Relaxed structures from a DFT study of an adlayer of TiCp on Si-terminated C49-TiSi2(021) (axes a < c < b)

They can include metastable forms and reference structures, such as a clean host or a free molecule. Learned potentials proposed many of the starting structures, and made any amorphous part.

A slab (C30H30Si84Ti48), relaxed in rev-vdW-DF2 with the first 70 atoms held:
192
Lattice="14.5656 0 0 -6.4782 13.0456 0 0 0 27.5" pbc="T T F"
Si 7.088 1.365 6
Si 4.082 3.228 6
Si 1.076 5.092 6
Si -1.93 6.956 6
Si 9.629 8.819 6
Si 6.623 10.683 6
Si 3.616 12.547 6
Si 0.186 0.299 6.371
Si 11.745 2.163 6.371
Si 8.739 4.027 6.371
Si 5.732 5.89 6.371
Si 2.726 7.754 6.371
Si -0.28 9.618 6.371
Si -3.286 11.481 6.371
Ti 4.557 0.638 7.026
Ti 1.551 2.502 7.026
Ti -1.455 4.365 7.026
Ti 10.104 6.229 7.026
Ti 7.098 8.092 7.026
Ti 4.091 9.956 7.026
Ti 1.085 11.82 7.026
Ti 9.312 1.595 7.299
Ti 6.306 3.459 7.299
Ti 3.3 5.322 7.299
Ti 0.293 7.186 7.299
Ti -2.713 9.05 7.299
Ti 8.846 10.913 7.299
Ti 5.84 12.777 7.299
Si 2.124 0.07 7.954
Si -0.882 1.933 7.954
Si 10.677 3.797 7.954
Si 7.671 5.661 7.954
Si 4.665 7.524 7.954
Si 1.658 9.388 7.954
Si -1.348 11.252 7.954
Si 6.78 0.868 8.325
Si 3.774 2.732 8.325
Si 0.768 4.595 8.325
Si -2.238 6.459 8.325
Si 9.321 8.323 8.325
Si 6.315 10.186 8.325
Si 3.309 12.05 8.325
Si 10.971 0.914 9.162
Si 7.964 2.778 9.162
Si 4.958 4.641 9.162
Si 1.952 6.505 9.162
Si -1.054 8.369 9.162
Si -4.061 10.232 9.162
Si 7.499 12.096 9.162
Si 1.062 1.712 9.533
Si 12.621 3.576 9.533
Si 9.615 5.44 9.533
Si 6.608 7.303 9.533
Si 3.602 9.167 9.533
Si 0.596 11.031 9.533
Si -2.41 12.894 9.533
Ti 8.439 0.187 10.188
Ti 5.433 2.051 10.188
Ti 2.427 3.915 10.188
Ti -0.579 5.778 10.188
Ti -3.586 7.642 10.188
Ti 7.974 9.506 10.188
Ti 4.967 11.369 10.188
Ti 13.194 1.145 10.46
Ti 10.188 3.008 10.46
Ti 7.182 4.872 10.46
Ti 4.176 6.736 10.46
Ti 1.169 8.599 10.46
Ti -1.837 10.463 10.46
Ti -4.843 12.326 10.46
Si 3.004 1.48 11.119
Si -0.012 3.348 11.124
Si 11.553 5.204 11.119
Si 8.545 7.069 11.11
Si 5.531 8.935 11.113
Si 2.525 10.795 11.13
Si -0.483 12.662 11.133
Si 10.652 0.398 11.517
Si 7.643 2.254 11.513
Si 4.635 4.12 11.513
Si 1.632 5.993 11.519
Si -1.377 7.832 11.502
Si -4.394 9.723 11.502
Si 7.166 11.559 11.518
Si 0.25 0.406 12.319
Si 8.824 4.159 12.321
Si 5.822 6.024 12.318
Si -0.22 9.72 12.35
Si 11.824 2.285 12.374
Si 2.801 7.883 12.384
Si -3.214 11.598 12.371
Si 1.959 3.139 12.748
Si -1.07 5.008 12.734
Si 10.516 6.865 12.712
Si 7.505 8.735 12.747
Si 4.483 10.594 12.742
Si 4.948 1.273 12.773
Si 1.467 12.459 12.765
Ti 9.345 1.635 13.348
Ti 3.331 5.377 13.347
Ti -2.681 9.09 13.292
Ti 6.324 3.484 13.365
Ti 0.32 7.218 13.362
Ti 8.888 10.969 13.364
Ti 5.865 12.819 13.369
Ti 2.446 0.694 13.529
Ti -0.464 2.5 13.534
Ti 11.017 4.433 13.533
Ti 8.056 6.265 13.534
Ti 5.089 8.109 13.525
Ti 1.966 10.004 13.564
Ti -0.953 11.803 13.567
Si 9.381 8.405 14.245
Si 6.954 1.009 14.342
Si 3.815 2.955 14.347
Si 0.923 4.729 14.27
Si 6.507 10.322 14.274
Si 3.342 12.235 14.307
Si -2.257 6.789 14.398
Si 0.126 0.18 14.658
Si 8.637 3.906 14.666
Si 5.679 5.739 14.659
Si -0.443 9.444 14.701
Si 11.784 2.123 14.801
Si 2.682 7.774 14.817
Si -3.388 11.536 14.794
Ti -1.363 4.654 15.384
Ti 4.304 10.139 15.423
Ti 4.68 0.839 15.456
Ti -3.649 9.311 15.931
Ti 10.421 3.464 16.393
Ti 4.499 7.122 16.392
H 9.259 0.672 16.662
H 5.118 4.147 16.734
H 2.545 4.812 16.67
H 7.486 2.666 16.76
H 0.746 6.209 16.932
H 8.117 8.56 16.944
H 4.988 12.686 16.966
C -0.108 5.574 17.15
H -1.773 7.049 17.142
H 6.808 10.723 17.054
C -1.446 6.019 17.215
C 5.736 10.603 17.174
H -1.51 11.457 17.225
C 4.779 11.642 17.186
C 9.343 1.556 17.291
C 8.419 2.633 17.312
H 0.778 3.514 17.349
C 4.674 4.958 17.3
C 3.295 5.291 17.293
H -3.911 12.77 17.325
C 3.556 0.167 17.403
C -0.093 4.165 17.374
C 9.077 8.844 17.367
C -1.666 12.523 17.36
H 6.906 0.232 17.538
C 5.839 0.436 17.516
C -2.283 4.876 17.477
H 10.113 6.875 17.535
C 5.055 9.368 17.46
C 3.505 11.073 17.483
H 8.944 11.077 17.516
H 2.557 11.603 17.532
C 3.825 1.545 17.581
C -1.409 3.739 17.617
C 5.231 1.709 17.654
H 3.088 2.34 17.654
C 10.135 7.951 17.694
C 3.669 9.693 17.695
C 9.511 10.162 17.671
H 5.751 2.639 17.845
H 12.866 2.717 17.841
H 5.6 8.479 17.807
H 11.262 4.976 17.869
H 2.873 9.005 17.963
C 10.398 1.862 18.19
C 8.911 3.615 18.218
C 5.335 5.839 18.201
C 3.097 6.369 18.196
C -3.355 8.718 18.223
C -3.743 10.081 18.207
H 11.246 1.224 18.423
H 6.399 5.846 18.429
H 2.146 6.838 18.438
H 8.431 4.561 18.461
H -2.415 8.337 18.612
H -3.154 10.912 18.579
C 10.121 3.12 18.774
C 4.35 6.692 18.769
H 10.739 3.623 19.514
H 4.527 7.474 19.503

A slab (C30H30Si84Ti48), relaxed in rev-vdW-DF2 with the first 70 atoms held:
192
Lattice="14.5656 0 0 -6.4782 13.0456 0 0 0 27.5" pbc="T T F"
Si 7.088 1.365 6
Si 4.082 3.228 6
Si 1.076 5.092 6
Si -1.93 6.956 6
Si 9.629 8.819 6
Si 6.623 10.683 6
Si 3.616 12.547 6
Si 0.186 0.299 6.371
Si 11.745 2.163 6.371
Si 8.739 4.027 6.371
Si 5.732 5.89 6.371
Si 2.726 7.754 6.371
Si -0.28 9.618 6.371
Si -3.286 11.481 6.371
Ti 4.557 0.638 7.026
Ti 1.551 2.502 7.026
Ti -1.455 4.365 7.026
Ti 10.104 6.229 7.026
Ti 7.098 8.092 7.026
Ti 4.091 9.956 7.026
Ti 1.085 11.82 7.026
Ti 9.312 1.595 7.299
Ti 6.306 3.459 7.299
Ti 3.3 5.322 7.299
Ti 0.293 7.186 7.299
Ti -2.713 9.05 7.299
Ti 8.846 10.913 7.299
Ti 5.84 12.777 7.299
Si 2.124 0.07 7.954
Si -0.882 1.933 7.954
Si 10.677 3.797 7.954
Si 7.671 5.661 7.954
Si 4.665 7.524 7.954
Si 1.658 9.388 7.954
Si -1.348 11.252 7.954
Si 6.78 0.868 8.325
Si 3.774 2.732 8.325
Si 0.768 4.595 8.325
Si -2.238 6.459 8.325
Si 9.321 8.323 8.325
Si 6.315 10.186 8.325
Si 3.309 12.05 8.325
Si 10.971 0.914 9.162
Si 7.964 2.778 9.162
Si 4.958 4.641 9.162
Si 1.952 6.505 9.162
Si -1.054 8.369 9.162
Si -4.061 10.232 9.162
Si 7.499 12.096 9.162
Si 1.062 1.712 9.533
Si 12.621 3.576 9.533
Si 9.615 5.44 9.533
Si 6.608 7.303 9.533
Si 3.602 9.167 9.533
Si 0.596 11.031 9.533
Si -2.41 12.894 9.533
Ti 8.439 0.187 10.188
Ti 5.433 2.051 10.188
Ti 2.427 3.915 10.188
Ti -0.579 5.778 10.188
Ti -3.586 7.642 10.188
Ti 7.974 9.506 10.188
Ti 4.967 11.369 10.188
Ti 13.194 1.145 10.46
Ti 10.188 3.008 10.46
Ti 7.182 4.872 10.46
Ti 4.176 6.736 10.46
Ti 1.169 8.599 10.46
Ti -1.837 10.463 10.46
Ti -4.843 12.326 10.46
Si 3.007 1.472 11.125
Si -0.015 3.351 11.122
Si 11.555 5.211 11.128
Si 8.561 7.066 11.111
Si 5.528 8.94 11.105
Si 2.533 10.803 11.111
Si -0.484 12.664 11.117
Si 10.638 0.392 11.524
Si 7.634 2.253 11.53
Si 4.632 4.113 11.52
Si 1.634 5.996 11.513
Si -1.377 7.848 11.519
Si -4.366 9.709 11.509
Si 7.162 11.561 11.512
Si 0.252 0.403 12.311
Si 11.832 2.279 12.316
Si 8.792 4.159 12.325
Si 5.792 6.017 12.33
Si -0.199 9.766 12.281
Si 2.799 7.885 12.379
Si -3.198 11.577 12.396
Si 7.485 8.725 12.698
Si 4.49 10.607 12.729
Si 1.467 12.486 12.741
Si 4.969 1.265 12.768
Si 1.945 3.125 12.755
Si -1.079 4.997 12.784
Si 10.514 6.849 12.766
Ti 8.888 10.951 13.331
Ti 9.352 1.675 13.403
Ti 6.333 3.497 13.415
Ti 3.311 5.37 13.357
Ti 0.317 7.194 13.384
Ti -2.699 9.067 13.4
Ti 5.86 12.836 13.38
Ti 2.444 0.653 13.544
Ti -0.471 2.476 13.542
Ti 11.018 4.366 13.512
Ti 7.994 6.286 13.525
Ti 5.078 8.128 13.515
Ti 2.005 10.035 13.51
Ti -0.924 11.824 13.527
Si 9.366 8.556 14.247
Si 3.833 2.917 14.287
Si 0.912 4.73 14.291
Si 6.548 10.312 14.278
Si 3.315 12.271 14.297
Si 6.967 0.967 14.41
Si -2.133 6.639 14.489
Si 0.11 0.128 14.636
Si -0.346 9.399 14.59
Si 11.711 2.15 14.665
Si 8.726 4.005 14.688
Si 5.629 5.77 14.686
Si 2.689 7.846 14.814
Si -3.278 11.423 14.828
Ti 4.64 0.788 15.445
Ti 4.341 10.247 15.404
Ti -1.321 4.353 15.496
Ti 9.993 6.457 15.49
Ti 4.49 7.285 16.405
Ti -1.283 10.819 16.369
H 7.347 7.755 16.462
H 2.674 4.933 16.602
H 5.168 12.883 16.825
H 1.198 3.19 16.938
C 8.218 7.286 16.917
H -1.669 7.806 16.858
H 0.881 8.647 16.927
H 13.605 1.614 16.96
H 6.887 10.815 17.023
H 2.085 0.925 17.122
H 3.581 3.156 17.121
H 5.287 4.441 17.145
H 7.625 5.141 17.052
C 5.806 10.764 17.132
C 4.912 11.856 17.079
C 3.959 2.152 17.236
C -0.953 2.676 17.188
C 0.189 3.508 17.184
C 8.374 5.912 17.209
H 9.62 9.017 17.152
C 3.16 0.984 17.268
C 3.305 5.48 17.299
C 9.43 7.95 17.257
C -1.304 8.663 17.423
C 0.044 9.113 17.445
C 3.604 11.381 17.39
H 2.7 11.985 17.382
C 5.313 1.784 17.472
H 6.179 2.442 17.484
C -0.219 4.819 17.547
C 5.051 9.587 17.481
C 12.486 3.47 17.555
C 4.687 5.247 17.551
H 0.417 5.695 17.621
C -2.464 12.939 17.576
C 5.347 0.386 17.706
H 11.468 3.107 17.668
C 9.683 5.71 17.721
C 3.683 10.006 17.679
C -1.615 4.794 17.786
C 10.332 6.977 17.761
H -2.847 11.943 17.791
H 5.535 8.7 17.907
H 2.854 9.374 17.98
H -0.242 12.875 17.991
H 10.093 4.762 18.053
H -2.208 5.636 18.111
C 2.902 6.61 18.06
H 1.905 7.038 18.104
H -3.252 7.186 18.165
C -2.075 9.541 18.229
C 0.107 10.267 18.269
H -3.138 9.463 18.441
C 5.137 6.241 18.457
H 1 10.846 18.495
H 6.148 6.34 18.847
C 4.026 7.063 18.785
C -1.193 10.515 18.77
H 4.044 7.911 19.465
H -1.466 11.314 19.453

A slab (C35H35Si84Ti49), relaxed in rev-vdW-DF2 with the first 70 atoms held:
203
Lattice="14.5656 0 0 -6.4782 13.0456 0 0 0 27.5" pbc="T T F"
Si 7.088 1.365 6
Si 4.082 3.228 6
Si 1.076 5.092 6
Si -1.93 6.956 6
Si 9.629 8.819 6
Si 6.623 10.683 6
Si 3.616 12.547 6
Si 0.186 0.299 6.371
Si 11.745 2.163 6.371
Si 8.739 4.027 6.371
Si 5.732 5.89 6.371
Si 2.726 7.754 6.371
Si -0.28 9.618 6.371
Si -3.286 11.481 6.371
Ti 4.557 0.638 7.026
Ti 1.551 2.502 7.026
Ti -1.455 4.365 7.026
Ti 10.104 6.229 7.026
Ti 7.098 8.092 7.026
Ti 4.091 9.956 7.026
Ti 1.085 11.82 7.026
Ti 9.312 1.595 7.299
Ti 6.306 3.459 7.299
Ti 3.3 5.322 7.299
Ti 0.293 7.186 7.299
Ti -2.713 9.05 7.299
Ti 8.846 10.913 7.299
Ti 5.84 12.777 7.299
Si 2.124 0.07 7.954
Si -0.882 1.933 7.954
Si 10.677 3.797 7.954
Si 7.671 5.661 7.954
Si 4.665 7.524 7.954
Si 1.658 9.388 7.954
Si -1.348 11.252 7.954
Si 6.78 0.868 8.325
Si 3.774 2.732 8.325
Si 0.768 4.595 8.325
Si -2.238 6.459 8.325
Si 9.321 8.323 8.325
Si 6.315 10.186 8.325
Si 3.309 12.05 8.325
Si 10.971 0.914 9.162
Si 7.964 2.778 9.162
Si 4.958 4.641 9.162
Si 1.952 6.505 9.162
Si -1.054 8.369 9.162
Si -4.061 10.232 9.162
Si 7.499 12.096 9.162
Si 1.062 1.712 9.533
Si 12.621 3.576 9.533
Si 9.615 5.44 9.533
Si 6.608 7.303 9.533
Si 3.602 9.167 9.533
Si 0.596 11.031 9.533
Si -2.41 12.894 9.533
Ti 8.439 0.187 10.188
Ti 5.433 2.051 10.188
Ti 2.427 3.915 10.188
Ti -0.579 5.778 10.188
Ti -3.586 7.642 10.188
Ti 7.974 9.506 10.188
Ti 4.967 11.369 10.188
Ti 13.194 1.145 10.46
Ti 10.188 3.008 10.46
Ti 7.182 4.872 10.46
Ti 4.176 6.736 10.46
Ti 1.169 8.599 10.46
Ti -1.837 10.463 10.46
Ti -4.843 12.326 10.46
Si 3.004 1.471 11.124
Si -0.014 3.348 11.121
Si 11.551 5.201 11.134
Si 8.562 7.068 11.098
Si 5.528 8.939 11.096
Si 2.532 10.8 11.113
Si -0.48 12.665 11.119
Si 10.642 0.406 11.522
Si 7.643 2.259 11.53
Si 4.63 4.114 11.517
Si 1.638 5.993 11.511
Si -1.375 7.851 11.516
Si -4.367 9.715 11.506
Si 7.165 11.565 11.509
Si 0.249 0.41 12.314
Si 5.797 6.015 12.316
Si -0.194 9.77 12.276
Si 11.812 2.281 12.379
Si 8.808 4.15 12.36
Si 2.804 7.879 12.381
Si -3.196 11.584 12.391
Si 10.521 6.852 12.749
Si 7.489 8.723 12.686
Si 4.494 10.595 12.729
Si 4.955 1.271 12.774
Si 1.941 3.123 12.765
Si -1.085 5.005 12.77
Si 1.483 12.481 12.764
Ti 8.89 10.96 13.334
Ti 9.348 1.669 13.392
Ti 6.318 3.493 13.392
Ti 3.317 5.371 13.361
Ti 0.327 7.2 13.374
Ti -2.697 9.082 13.386
Ti 5.856 12.815 13.367
Ti -0.491 2.491 13.535
Ti 11.03 4.396 13.539
Ti 8.01 6.295 13.493
Ti 5.093 8.113 13.508
Ti 2.012 10.017 13.519
Ti -0.923 11.827 13.526
Ti 2.439 0.655 13.552
Si 0.88 4.729 14.248
Si 9.37 8.538 14.203
Si 6.545 10.313 14.238
Si 3.836 2.923 14.292
Si 3.361 12.216 14.287
Si 6.922 0.97 14.369
Si -2.099 6.694 14.452
Si 0.09 0.147 14.64
Si -0.357 9.396 14.58
Si 5.665 5.757 14.665
Si 11.75 2.134 14.804
Si 8.669 4.085 14.772
Si 2.722 7.83 14.82
Si -3.263 11.426 14.817
Ti 4.386 10.15 15.434
Ti 4.588 0.791 15.48
Ti -1.379 4.417 15.505
Ti 10.066 6.462 15.479
H 9.587 0.428 16.445
Ti 4.532 7.214 16.405
Ti -1.201 10.883 16.356
Ti 10.302 3.329 16.533
H 7.559 8.046 16.452
H 7.503 2.059 16.603
H 2.688 4.913 16.551
H 1.167 3.085 16.736
H 5.27 4.324 16.948
C 8.417 7.552 16.902
H -1.288 7.873 16.856
H 1.178 8.939 16.883
H 7.059 10.6 16.918
H 5.368 12.679 16.865
H 1.95 0.644 17.014
H 9.951 9.193 16.961
C 0.264 3.578 17.083
H 0.817 5.758 17.132
C 9.691 8.151 17.144
C 5.986 10.554 17.085
C 5.105 11.657 17.128
C 3.003 0.818 17.218
C 9.482 1.223 17.176
C 8.377 2.107 17.245
H 3.199 3.036 17.155
H 7.688 5.476 17.154
H 13.438 1.862 17.271
C 3.662 2.067 17.268
C 0.082 4.98 17.292
C 3.344 5.406 17.264
C 8.489 6.197 17.268
C -0.95 2.931 17.35
C 4.724 5.119 17.442
C -0.992 8.756 17.419
C 0.314 9.323 17.423
C 5.24 9.374 17.441
C 3.816 11.182 17.509
C -2.513 12.863 17.546
C 5.027 1.844 17.589
H 2.921 11.785 17.606
H 5.795 2.598 17.712
C -1.921 3.933 17.696
C -1.246 5.197 17.693
C 9.819 5.923 17.726
C 10.548 7.154 17.657
C 3.894 9.799 17.747
C 5.219 0.46 17.783
H 5.742 8.471 17.816
H -2.805 11.834 17.756
H -1.663 6.144 18
H -3.014 7.314 18.02
H 6.156 0.008 18.096
C 3.007 6.505 18.1
H 3.079 9.182 18.106
C 10.413 1.594 18.182
H 2.027 6.963 18.213
C -1.824 9.564 18.241
C 0.287 10.478 18.245
C 8.616 3.027 18.292
H 11.731 3.738 18.258
H 10.128 5.06 18.31
H 11.355 1.104 18.41
C 5.241 6.048 18.382
H -2.871 9.4 18.475
H 1.126 11.137 18.454
H 7.955 3.83 18.608
H 6.265 6.105 18.744
C 4.174 6.885 18.798
C -1.019 10.61 18.769
C 9.867 2.706 18.875
H 4.252 7.699 19.515
H -1.354 11.383 19.455
H 10.317 3.21 19.731

A slab (C35H35Si84Ti49), relaxed in rev-vdW-DF2 with the first 70 atoms held:
203
Lattice="14.5656 0 0 -6.4782 13.0456 0 0 0 27.5" pbc="T T F"
Si 7.088 1.365 6
Si 4.082 3.228 6
Si 1.076 5.092 6
Si -1.93 6.956 6
Si 9.629 8.819 6
Si 6.623 10.683 6
Si 3.616 12.547 6
Si 0.186 0.299 6.371
Si 11.745 2.163 6.371
Si 8.739 4.027 6.371
Si 5.732 5.89 6.371
Si 2.726 7.754 6.371
Si -0.28 9.618 6.371
Si -3.286 11.481 6.371
Ti 4.557 0.638 7.026
Ti 1.551 2.502 7.026
Ti -1.455 4.365 7.026
Ti 10.104 6.229 7.026
Ti 7.098 8.092 7.026
Ti 4.091 9.956 7.026
Ti 1.085 11.82 7.026
Ti 9.312 1.595 7.299
Ti 6.306 3.459 7.299
Ti 3.3 5.322 7.299
Ti 0.293 7.186 7.299
Ti -2.713 9.05 7.299
Ti 8.846 10.913 7.299
Ti 5.84 12.777 7.299
Si 2.124 0.07 7.954
Si -0.882 1.933 7.954
Si 10.677 3.797 7.954
Si 7.671 5.661 7.954
Si 4.665 7.524 7.954
Si 1.658 9.388 7.954
Si -1.348 11.252 7.954
Si 6.78 0.868 8.325
Si 3.774 2.732 8.325
Si 0.768 4.595 8.325
Si -2.238 6.459 8.325
Si 9.321 8.323 8.325
Si 6.315 10.186 8.325
Si 3.309 12.05 8.325
Si 10.971 0.914 9.162
Si 7.964 2.778 9.162
Si 4.958 4.641 9.162
Si 1.952 6.505 9.162
Si -1.054 8.369 9.162
Si -4.061 10.232 9.162
Si 7.499 12.096 9.162
Si 1.062 1.712 9.533
Si 12.621 3.576 9.533
Si 9.615 5.44 9.533
Si 6.608 7.303 9.533
Si 3.602 9.167 9.533
Si 0.596 11.031 9.533
Si -2.41 12.894 9.533
Ti 8.439 0.187 10.188
Ti 5.433 2.051 10.188
Ti 2.427 3.915 10.188
Ti -0.579 5.778 10.188
Ti -3.586 7.642 10.188
Ti 7.974 9.506 10.188
Ti 4.967 11.369 10.188
Ti 13.194 1.145 10.46
Ti 10.188 3.008 10.46
Ti 7.182 4.872 10.46
Ti 4.176 6.736 10.46
Ti 1.169 8.599 10.46
Ti -1.837 10.463 10.46
Ti -4.843 12.326 10.46
Si 3.01 1.476 11.117
Si -0.014 3.351 11.119
Si 11.552 5.205 11.136
Si 8.565 7.063 11.098
Si 5.528 8.94 11.097
Si 2.524 10.793 11.123
Si -0.477 12.667 11.128
Si 10.636 0.403 11.526
Si 7.645 2.263 11.529
Si 4.635 4.118 11.516
Si 1.638 5.992 11.51
Si -1.366 7.846 11.519
Si -4.368 9.718 11.503
Si 7.168 11.564 11.503
Si 0.243 0.405 12.309
Si 5.803 6.024 12.31
Si -0.18 9.741 12.31
Si -3.195 11.617 12.328
Si 11.808 2.281 12.372
Si 8.813 4.151 12.367
Si 2.807 7.877 12.374
Si 1.949 3.131 12.745
Si 7.5 8.711 12.688
Si 4.484 10.597 12.744
Si 4.95 1.29 12.79
Si -1.082 5.008 12.764
Si 10.533 6.863 12.758
Si 1.473 12.482 12.798
Ti 8.904 10.961 13.344
Ti 9.341 1.665 13.399
Ti 6.323 3.502 13.392
Ti 3.33 5.37 13.361
Ti 0.337 7.203 13.39
Ti -2.7 9.105 13.382
Ti 5.858 12.811 13.361
Ti 2.425 0.687 13.537
Ti -0.491 2.49 13.525
Ti 11.043 4.396 13.539
Ti 8.016 6.294 13.496
Ti 5.086 8.112 13.512
Ti 2.025 10.01 13.548
Ti -0.953 11.81 13.546
Si 0.902 4.737 14.239
Si 9.361 8.521 14.218
Si 6.502 10.314 14.175
Si 3.819 2.949 14.333
Si 3.372 12.202 14.31
Si 6.877 0.982 14.385
Si -2.042 6.705 14.477
Si 0.103 0.147 14.63
Si -0.413 9.418 14.64
Si 5.682 5.766 14.654
Si -3.304 11.476 14.682
Si 11.729 2.116 14.788
Si 8.684 4.112 14.785
Si 2.734 7.709 14.818
Ti 4.519 0.812 15.503
Ti -1.328 4.353 15.495
Ti 10.171 6.473 15.47
Ti 4.4 10.117 15.509
Ti 1.395 9.219 16.308
H 9.307 0.457 16.435
H 1.191 2.789 16.435
Ti 10.3 3.318 16.525
Ti 4.587 7.193 16.45
H 7.314 10.526 16.622
H 7.385 2.278 16.72
H 3.213 4.532 16.659
H 7.883 8.16 16.728
H 5.699 12.668 16.693
C 0.346 3.294 16.894
C 6.259 10.518 16.889
H 5.881 4.468 17.004
H 1.029 5.423 17.05
H -1.595 8.984 16.989
H -4.207 9.195 16.987
C 5.438 11.664 17.025
H 13.459 1.631 17.074
C 8.761 7.623 17.072
H 1.988 0.155 17.166
C 9.317 1.263 17.165
C -0.876 2.685 17.204
C 0.252 4.684 17.214
C 10.076 8.162 17.183
C 3.014 0.469 17.336
C 8.299 2.241 17.306
C 3.776 5.165 17.338
H -0.357 11.35 17.251
H 2.865 2.693 17.43
H 7.977 5.571 17.371
C 8.811 6.26 17.409
C 5.524 9.385 17.395
C 3.474 1.801 17.453
C 5.195 5.164 17.48
C -0.643 9.155 17.486
H -2.385 11.569 17.543
C -2.342 12.653 17.517
C 10.944 7.124 17.577
C 4.203 11.265 17.595
C 5.283 0.421 17.73
C 4.87 1.772 17.687
C -1.767 3.695 17.686
C -1.044 4.929 17.72
C 10.172 5.918 17.712
H 6.011 8.464 17.737
C -0.028 10.422 17.695
H -2.57 7.248 17.795
H 3.366 11.919 17.806
H 6.304 0.101 17.919
H 5.505 2.634 17.851
C 4.261 9.879 17.872
C 10.334 1.536 18.119
H -1.426 5.854 18.126
H 0.021 7.111 18.112
C 0.187 8.18 18.097
C 3.251 6.181 18.174
H 11.241 0.961 18.284
H 11.89 3.502 18.252
H 10.497 5.037 18.265
H 2.203 6.411 18.313
C 8.677 3.114 18.353
C 5.535 6.191 18.4
H 3.539 9.316 18.437
C 1.146 10.232 18.462
H 8.102 3.956 18.73
H 6.535 6.45 18.741
C 1.278 8.845 18.711
C 4.333 6.815 18.826
H 1.813 11.015 18.811
C 9.927 2.677 18.859
H 2.044 8.368 19.314
H 4.274 7.627 19.547
H 10.459 3.121 19.699
